Relaxed structures: P213 CoSi(100) on Fd-3m Ge(100)

4 cells of CoSi(100) on 5 of Ge(100), with [001] along [01-3]; the film is strained by +2.2% and +2.2% in the plane and −1.3% along its normal. The learned potential PET-MAD placed the film on the substrate, for up to three pairs of terminations. DFT then relaxed up to 6 Å on each side of the interface, with the rest of the substrate held and the rest of the film rigid, and the same atoms of each slab alone.

The strained slab of P213 CoSi(100) alone (48 Co and 48 Si atoms), relaxed in r2SCAN+rVV10:
96
Lattice="4.0008 8.0016 0 -8.0016 4.0008 0 0 0 25.6" pbc="T T F"
Si 0.657 3.287 7.097
Co -1.732 3.57 7.132
Si -3.343 5.288 7.096
Co -5.733 5.57 7.132
Si 2.658 7.288 7.096
Co 0.268 7.571 7.132
Si -1.343 9.289 7.096
Co -3.733 9.571 7.132
Si -2.786 1.607 7.67
Si -6.787 3.608 7.67
Si -0.785 5.608 7.67
Si -4.786 7.609 7.67
Co -0.369 1.35 7.873
Co -4.37 3.35 7.873
Co 1.631 5.351 7.873
Co -2.37 7.351 7.873
Co -0.178 3.811 9.157
Si -2.552 3.987 9.18
Co -4.178 5.811 9.156
Si -6.553 5.987 9.18
Co 1.823 7.811 9.156
Si -0.551 7.988 9.18
Co -2.178 9.812 9.156
Si -4.552 9.988 9.18
Si -1.19 1.74 9.961
Co -3.629 1.958 10.014
Si -5.191 3.74 9.961
Co -7.63 3.958 10.014
Si 0.81 5.74 9.961
Co -1.628 5.958 10.014
Si -3.191 7.741 9.961
Co -5.629 7.959 10.014
Si 0.572 3.363 11.329
Co -1.783 3.545 11.282
Si -3.429 5.363 11.329
Co -5.784 5.545 11.282
Si 2.572 7.364 11.329
Co 0.217 7.546 11.282
Si -1.429 9.364 11.329
Co -3.784 9.546 11.282
Si -2.801 1.625 12.131
Si -6.801 3.625 12.131
Si -0.8 5.625 12.131
Si -4.801 7.626 12.131
Co -0.359 1.395 12.175
Co -4.36 3.395 12.175
Co 1.641 5.395 12.175
Co -2.36 7.396 12.175
Co -0.202 3.813 13.426
Co -4.203 5.814 13.426
Co 1.798 7.814 13.426
Co -2.203 9.814 13.426
Si -2.548 3.995 13.472
Si -6.549 5.995 13.472
Si -0.548 7.995 13.472
Si -4.549 9.996 13.472
Si -1.185 1.729 14.278
Co -3.632 1.956 14.321
Si -5.186 3.729 14.278
Co -7.633 3.956 14.321
Si 0.816 5.73 14.278
Co -1.632 5.957 14.321
Si -3.185 7.73 14.278
Co -5.633 7.957 14.321
Si 0.575 3.35 15.631
Co -1.788 3.526 15.552
Si -3.426 5.351 15.631
Co -5.789 5.527 15.552
Si 2.575 7.351 15.631
Co 0.212 7.527 15.552
Si -1.425 9.351 15.631
Co -3.788 9.528 15.552
Co -0.366 1.405 16.42
Si -2.804 1.611 16.426
Co -4.367 3.405 16.42
Si -6.805 3.611 16.426
Co 1.634 5.406 16.42
Si -0.803 5.612 16.426
Co -2.367 7.406 16.42
Si -4.804 7.612 16.426
Co -0.218 3.775 17.69
Co -4.218 5.775 17.69
Co 1.783 7.775 17.69
Co -2.218 9.776 17.69
Si -2.562 3.984 17.912
Si -6.563 5.984 17.912
Si -0.561 7.985 17.912
Si -4.562 9.985 17.912
Si -1.274 1.737 18.527
Co -3.612 2.009 18.464
Si -5.275 3.738 18.527
Co -7.612 4.009 18.464
Si 0.726 5.738 18.527
Co -1.611 6.01 18.464
Si -3.275 7.738 18.527
Co -5.612 8.01 18.464
